Relaxed point defects in CdP2 (P43212)

Each is one defect in a periodic cell, named by the atoms that it adds and removes. Nearby atoms may have rearranged, and its site needn't be the most stable one. Unless it was free, the lattice is the bulk crystal's, which may come from another functional.

One interstitial Ni atom (Cd32NiP64), relaxed in r2SCAN with the lattice free:
97
Lattice="10.6718 -0.0069 -0.0162 -0.0069 10.6681 -0.0021 15.9676 15.9879 19.855" pbc="T T T"
Cd 3.35 0.803 0.92
Cd 8.7 0.795 0.931
Cd 3.357 6.134 0.924
Cd 8.694 6.139 0.912
P 6.893 4.294 1.236
P 6.869 9.626 1.247
P 1.538 4.297 1.258
P 1.52 9.651 1.263
P 2.567 2.778 2.421
P 7.922 2.784 2.412
P 5.266 5.199 2.439
P 10.576 5.191 2.442
P 2.581 8.132 2.398
P 7.904 8.112 2.413
P 5.233 10.525 2.448
P 10.574 10.541 2.478
P 4.25 3.652 3.566
P 9.539 3.693 3.628
P 4.193 9.024 3.628
P 9.533 9.012 3.623
Cd 11.375 7.182 3.88
Cd 6.046 12.479 3.936
Cd 6.015 7.19 3.959
Cd 11.36 12.537 3.992
Cd 14.341 15.255 5.784
Cd 8.76 15.353 5.849
Cd 8.763 9.937 5.878
Cd 14.123 9.96 5.882
P 6.938 6.507 6.248
P 12.126 6.544 6.217
P 6.934 11.781 6.219
P 12.294 11.762 6.245
Ni 12.278 15.239 7.156
P 10.759 10.707 7.349
P 13.17 8.1 7.422
P 16.087 10.764 7.39
P 7.858 13.43 7.382
P 16.128 16.106 7.407
P 10.507 16.375 7.4
P 7.829 8.122 7.481
P 13.174 13.305 7.604
P 16.964 9.133 8.606
P 11.7 9.167 8.613
P 17.058 14.467 8.583
Cd 15.123 7.292 8.931
Cd 9.699 12.482 8.91
P 11.616 14.146 8.868
Cd 15.269 12.641 8.983
Cd 9.806 7.48 9.085
Cd 17.919 9.8 10.889
Cd 12.657 9.874 10.877
Cd 12.627 15.152 10.942
Cd 17.978 15.172 10.867
P 9.077 11.631 11.223
P 14.468 11.702 11.234
P 14.431 17.001 11.202
P 9.1 17.03 11.252
P 10.744 10.767 12.409
P 16.076 10.776 12.44
P 13.43 13.186 12.436
P 18.747 13.171 12.352
P 10.736 16.128 12.447
P 16.074 16.099 12.4
P 13.404 18.53 12.361
P 18.722 18.522 12.406
P 11.772 12.275 13.592
P 17.131 12.288 13.588
P 11.781 17.646 13.594
P 17.091 17.607 13.591
Cd 15.327 14.127 13.933
Cd 20.629 14.114 13.893
Cd 15.282 19.452 13.912
Cd 20.632 19.469 13.906
Cd 17.827 16.647 15.838
Cd 23.171 16.654 15.821
Cd 17.831 21.987 15.837
Cd 23.158 21.977 15.826
P 14.338 14.847 16.171
P 19.667 14.831 16.155
P 14.327 20.171 16.17
P 19.667 20.172 16.163
P 15.85 15.879 17.34
P 21.185 15.871 17.312
P 15.845 21.21 17.326
P 21.181 21.206 17.327
P 18.77 18.538 17.364
P 24.108 18.533 17.363
P 18.766 23.875 17.371
P 24.104 23.871 17.351
P 14.952 17.509 18.545
P 20.287 17.5 18.523
P 14.949 22.844 18.53
P 20.287 22.841 18.529
Cd 22.125 19.313 18.847
Cd 22.126 24.657 18.844
Cd 16.79 19.324 18.856
Cd 16.785 24.661 18.863
